Relaxed surfaces of AgCd2AlO4 (I-42m)

Miller indices refer to the conventional cell with roughly a = 5.2 Å, c = 9.0 Å. A slab's termination, or an adsorbate's site, needn't be the most stable one. Unless it was free, the lattice is the bulk crystal's, which may come from another functional.

A (001) slab (3 Ag, 3 Al, 6 Cd and 12 O atoms), relaxed in r2SCAN:
24
Lattice="5.1111 0 0 0 5.1111 0 0 0 27.5531" pbc="T T F"
Cd 0 2.556 7.959
O 1.1 0.943 8.372
O 4.011 4.168 8.372
Ag 2.556 2.556 9.276
Al 0 0 9.39
O 4.116 1.068 10.396
O 0.995 4.044 10.396
Cd 2.556 0 11.514
Cd 0 2.556 11.66
O 1.548 1.508 12.771
O 3.563 3.603 12.771
Ag 0 0 13.777
Al 2.556 2.556 13.777
O 3.563 1.508 14.782
O 1.548 3.603 14.782
Cd 0 2.556 15.893
Cd 2.556 0 16.039
O 0.995 1.068 17.157
O 4.116 4.044 17.157
Al 0 0 18.163
Ag 2.556 2.556 18.277
O 4.011 0.943 19.181
O 1.1 4.168 19.181
Cd 0 2.556 19.594

A (101) slab (6 Ag, 6 Al, 12 Cd and 24 O atoms), relaxed in r2SCAN:
48
Lattice="5.1111 0 0 0 10.1496 0 0 0 27.6472" pbc="T T F"
Ag 5.083 9.904 7.834
O 1.575 8.547 7.867
O 4.217 3.429 7.964
Cd 0.228 7.001 8.48
Cd 2.611 2.37 8.572
O 3.408 0.311 9.046
O 1.033 5.199 9.156
Al 2.522 8.946 9.303
Al 5.098 3.814 9.395
O 3.602 7.58 9.667
O 0.997 2.435 9.915
Cd 2.636 5.761 10.479
Cd 5.073 0.647 10.562
O 1.48 9.184 10.733
O 4.036 4.122 10.808
Ag 5.059 7.617 11.647
Ag 2.559 2.633 11.788
O 1.525 5.986 12.386
O 4.056 0.84 12.464
Cd 0.031 4.409 12.676
Cd 2.508 9.45 12.659
O 3.577 7.694 13.448
O 0.996 2.602 13.498
Al 2.535 6.305 13.795
Al 5.091 1.198 13.852
O 3.552 4.901 14.149
O 1.022 9.959 14.199
Cd 2.587 3.094 14.971
Cd 5.064 8.203 14.988
O 1.501 6.663 15.183
O 4.08 1.517 15.261
Ag 0.003 4.87 15.859
Ag 2.504 10.036 16
O 1.481 3.381 16.839
O 4.035 8.469 16.915
Cd 2.518 6.855 17.085
Cd 0.08 1.742 17.168
O 3.552 5.068 17.732
O 1.047 10.073 17.98
Al 2.542 3.689 18.253
Al 5.078 8.707 18.344
O 3.588 2.304 18.491
O 0.852 7.192 18.601
Cd 0.056 5.133 19.075
Cd 2.783 0.502 19.168
O 1.662 4.074 19.684
Ag 2.527 7.748 19.814
O 4.131 9.106 19.781

A (112) slab (4 Ag, 4 Al, 8 Cd and 16 O atoms), relaxed in r2SCAN with the first 12 atoms held:
32
Lattice="5.6819 0 0 0 7.2281 0 0 0 25.1658" pbc="T T F"
Ag 1.084 0 11.749
Cd 3.925 1.807 11.749
Al 1.084 3.614 11.749
Cd 3.925 5.421 11.749
O 5.067 3.614 12.231
O 1.86 2.161 12.388
O 1.86 5.067 12.388
O 4.616 0 12.777
Al 4.468 0 14.538
Cd 1.627 1.807 14.538
Ag 4.468 3.614 14.538
Cd 1.627 5.421 14.538
O 5.517 0 7.818
Al 4.156 0 8.93
Cd 0.985 1.635 8.913
Cd 0.985 5.593 8.913
O 2.408 0 9.056
Ag 4.017 3.614 9.355
O 4.556 1.546 9.739
O 4.556 5.682 9.739
O 1.354 3.614 9.933
O 2.767 0 14.989
O 5.248 1.437 15.202
O 5.248 5.792 15.202
O 2.309 3.614 15.58
Cd 4.532 1.995 17.148
Cd 4.532 5.233 17.148
Al 1.862 3.614 17.33
O 0.144 3.614 17.608
Ag 2.407 0 17.814
O 2.568 2.092 17.916
O 2.568 5.136 17.916

A (213) slab (6 Ag, 6 Al, 12 Cd and 24 O atoms), relaxed in r2SCAN with the first 20 atoms held:
48
Lattice="5.6819 0 0 2.2988 11.1951 0 0 0 26.0886" pbc="T T F"
O 4.159 4.739 10.963
O 1.684 6.186 11.172
Cd 6.224 8.056 11.155
Ag 3.383 9.806 11.606
O 4.159 7.553 11.686
Cd 3.925 0.361 12.056
Al 1.084 2.111 12.506
O 6.915 9.55 12.602
O 1.86 0.545 12.763
O 5.067 1.991 12.972
Cd 3.925 3.861 12.956
Ag 6.766 5.611 13.406
O 1.86 3.358 13.487
Cd 3.925 7.361 13.856
Al 6.766 9.111 14.306
O 4.616 5.355 14.402
O 1.86 7.545 14.564
O 5.067 8.991 14.773
Cd 3.925 10.861 14.757
Ag 4.468 1.416 15.207
O 7.618 10.863 7.69
Cd 3.068 8.999 8.269
Ag 5.405 7.439 8.578
O 4.555 10.5 8.83
Al 6.294 10.582 8.808
O 3.444 6.823 8.914
Cd 0.82 0.872 9.207
O 6.791 8.907 9.262
O 4.373 0.682 9.979
Ag 3.747 2.73 10.139
Cd 6.299 4.471 10.617
Al 3.377 6.348 10.622
O 1.268 2.459 10.722
O 7.547 10.342 15.278
Cd 1.549 3.129 15.808
O 2.343 1.159 16.139
Al 4.344 5.004 16.127
O 5.173 3.481 16.432
O 2.639 4.869 16.424
Cd 1.348 6.506 16.411
O 5.034 6.326 17.047
Ag 4.792 8.329 17.433
Cd 6.853 10.466 17.361
Al 1.909 0.739 17.875
O 0.175 0.751 18.016
O 4.854 10.285 18.012
Cd 4.515 2.438 18.22
O 2.637 1.978 18.822

A (110) slab (3 Ag, 3 Al, 6 Cd and 12 O atoms), relaxed in r2SCAN with the first 8 atoms held:
24
Lattice="5.6819 0 0 -1.0844 5.5775 0 0 0 23.7895" pbc="T T F"
Ag 0 0 10.814
O 2.15 1.028 10.814
Al 2.299 2.789 10.814
O 3.998 3.27 10.814
O 1.523 3.428 12.267
Cd 2.841 0 12.621
Cd -0.542 2.789 12.621
O 4.906 0.639 12.975
O 1.639 0.6 7.214
Ag 2.699 2.459 7.179
O 4.322 3.854 7.214
Al -0.96 5.475 7.487
O 4.808 0.721 8.615
Cd -0.508 2.825 8.987
Cd 1.728 5.537 8.987
O 1.515 3.434 9.374
O 1.697 0.495 14.446
O 4.436 3.817 14.446
Al -1.084 5.577 14.431
Ag 2.279 2.805 14.487
O 4.863 0.675 15.844
Cd -0.271 2.694 16.076
Cd 1.902 5.329 16.076
O 1.571 3.388 16.689

A (102) slab (7 Ag, 7 Al, 14 Cd and 28 O atoms), relaxed in r2SCAN:
56
Lattice="5.1111 0 0 0 13.4679 0 0 0 24.8477" pbc="T T F"
O 3.994 6.311 7.071
O 3.45 9.988 7.25
Cd 2.861 7.988 7.462
O 3.465 12.904 7.599
O 4.044 3.004 7.745
Cd 2.718 1.448 7.774
Ag 2.582 4.903 7.808
Al 2.707 11.397 7.791
Ag 5.09 9.378 8.808
Cd 0.046 6.148 8.877
O 1.405 11.325 8.907
O 0.978 1.365 9.01
Al 5.095 2.836 9.117
Cd 5.073 12.957 9.137
O 1.064 4.219 9.278
O 1.532 7.766 9.253
O 4.106 2.701 10.601
O 3.669 6.247 10.602
Al 2.579 7.637 10.682
Cd 2.625 4.331 10.833
O 3.57 9.103 10.76
Ag 2.541 1.036 10.886
Cd 2.468 10.969 10.866
O 3.983 12.531 10.986
O 1.575 7.501 12.133
Cd 5.101 8.991 12.314
Ag 5.089 5.709 12.424
O 0.925 11.004 12.386
Al 5.008 12.443 12.424
O 0.925 0.414 12.462
Cd 5.101 2.428 12.534
O 1.575 3.918 12.715
O 3.983 12.355 13.862
Cd 2.468 0.449 13.982
Cd 2.625 7.087 14.015
Ag 2.541 10.383 13.961
O 3.57 2.315 14.087
Al 2.579 3.782 14.166
O 3.669 5.172 14.245
O 4.106 8.717 14.247
O 1.532 3.652 15.595
O 1.064 7.2 15.569
Al 5.095 8.582 15.731
Cd 5.073 11.93 15.71
O 0.978 10.053 15.837
O 1.405 0.093 15.94
Ag 5.09 2.04 16.039
Cd 0.046 5.27 15.971
Ag 2.582 6.516 17.04
Al 2.707 0.021 17.057
O 4.044 8.415 17.103
Cd 2.718 9.971 17.073
O 3.465 11.982 17.249
Cd 2.861 3.431 17.385
O 3.45 1.431 17.598
O 3.994 5.108 17.777

A (321) slab (16 Ag, 16 Al, 32 Cd and 64 O atoms), relaxed in r2SCAN with the first 46 atoms held:
128
Lattice="11.3638 0 0 -0.1301 14.4045 0 0 0 25.5951" pbc="T T F"
Cd 1.627 7.645 11.048
Cd 7.308 7.645 11.048
O 5.533 0.797 11.14
O 11.215 0.797 11.14
Ag 3.383 1.793 11.398
Ag 9.065 1.793 11.398
Cd 5.01 10.345 11.748
Cd 10.692 10.345 11.748
O 1.393 9.637 11.931
O 7.075 9.637 11.931
O 4.776 12.514 11.944
O 10.458 12.514 11.944
O 2.784 4.026 11.977
O 8.466 4.026 11.977
Al 1.084 4.492 12.098
Al 6.766 4.492 12.098
Cd 2.711 13.044 12.448
Cd 8.393 13.044 12.448
O 0.936 6.196 12.54
O 6.618 6.196 12.54
Ag 4.468 7.192 12.798
Ag 10.149 7.192 12.798
Cd 0.542 1.339 13.147
Cd 6.224 1.339 13.147
O 2.608 0.632 13.33
O 8.29 0.632 13.33
O 0.309 3.509 13.344
O 5.991 3.509 13.344
O 3.868 9.425 13.376
O 9.55 9.425 13.376
Al 2.169 9.891 13.497
Al 7.851 9.891 13.497
Cd 3.925 4.039 13.847
Cd 9.607 4.039 13.847
O 2.02 11.595 13.939
O 7.702 11.595 13.939
Ag 5.552 12.591 14.197
Ag 11.234 12.591 14.197
Cd 1.627 6.738 14.547
Cd 7.308 6.738 14.547
O 3.692 6.031 14.729
O 9.374 6.031 14.729
O 1.393 8.908 14.743
O 7.075 8.908 14.743
O 5.083 0.42 14.776
O 10.765 0.42 14.776
O 10.733 2.424 7.777
O 3.553 7.721 7.826
O 9.311 7.817 7.787
O 1.849 11.378 7.835
Ag 11.074 0.328 7.883
O 5.022 2.229 7.885
Cd 2.225 9.285 7.891
Cd 7.923 9.297 7.88
O 7.507 11.388 7.878
Al 3.41 2.418 8.234
Al 9.122 2.585 8.293
Ag 1.971 5.998 8.428
O 2.272 1.134 8.506
Ag 7.315 5.926 8.6
Cd -0.093 11.188 8.584
Cd 5.515 11.278 8.565
O 8.429 4.08 8.681
Cd 2.627 13.436 8.673
Cd 8.208 13.442 8.697
O 8.211 1.218 8.822
O 2.662 3.882 8.761
O 6.327 7.842 9.036
O 0.682 7.903 9.057
Al 4.565 8.034 9.222
Al 10.276 8.086 9.208
O 4.704 13.143 9.154
O 10.404 13.089 9.153
Cd 6.344 2.291 9.523
Cd 0.782 2.493 9.534
O 4.39 9.791 9.639
O 10.062 9.839 9.662
Cd 3.962 4.911 10.273
Cd 9.6 5.023 10.315
Ag 2.416 10.846 10.32
Ag 8.041 10.84 10.306
O 0.199 4.22 10.623
O 5.936 4.164 10.596
O 3.823 7.116 10.565
O 9.513 7.202 10.565
O 1.532 12.999 10.575
O 7.194 13.011 10.588
Al 5.498 13.518 10.683
Al 11.214 13.515 10.713
Al 9.071 0.849 14.895
Al 3.392 0.872 14.885
Ag 1.031 3.233 15.334
Ag 6.751 3.28 15.33
Cd 5.046 9.342 15.316
Cd 10.711 9.278 15.298
O 3.31 2.573 15.376
O 8.991 2.563 15.386
Cd 2.706 12.06 15.931
Cd 8.503 12.175 15.968
O 10.487 11.325 16.11
O 2.349 14.33 16.084
O 8.124 14.282 16.083
O 0.397 5.862 16.198
O 6.08 5.87 16.2
O 4.772 11.412 16.194
Al 4.375 6.331 16.352
Al 10.057 6.318 16.357
O 4.131 7.994 16.744
Cd 0.475 0.615 16.813
Cd 6.437 0.667 16.808
O 9.813 7.972 16.767
Cd 4.414 3.233 17.092
Cd 10.092 3.249 17.099
Ag 8.289 9.332 17.148
Ag 2.583 9.328 17.159
Al 0.093 11.933 17.402
Al 5.845 11.94 17.43
O 0.757 2.773 17.517
O 6.439 2.792 17.544
O 3.675 5.183 17.546
O 7.319 11.146 17.545
Cd 1.617 4.847 17.576
Cd 7.285 4.873 17.602
O 9.345 5.184 17.556
O 1.589 11.142 17.58
Ag 3.705 14.128 17.682
O 11.118 13.449 18.031
O 5.604 13.457 18.198
